Relaxed structures from a DFT study of the gas-phase oxidative addition IrCp(CO) + CH4 → IrH(CH3)Cp(CO)

They can include metastable forms and fragments. Learned potentials proposed many of the starting structures.

A free molecule (7 C, 9 H, 1 Ir and 1 O atoms, singlet), relaxed in ωB97X-D3(BJ):
18
pbc="F F F"
Ir 0.152 0.44 -0.406
C -1.495 1.634 0.115
H -1.611 2.529 -0.513
H -2.415 1.037 0.009
H -1.415 1.965 1.163
C -0.397 -1.134 1.135
H -1.142 -0.941 1.906
C -0.67 -1.614 -0.19
H -1.643 -1.911 -0.578
C 0.59 -1.72 -0.878
H 0.733 -2.074 -1.898
C 1.609 -1.271 0.002
H 2.674 -1.227 -0.224
C 0.998 -0.917 1.258
H 1.517 -0.556 2.146
C 1.14 1.99 -0.55
O 1.744 2.962 -0.648
H -0.368 0.808 -1.849
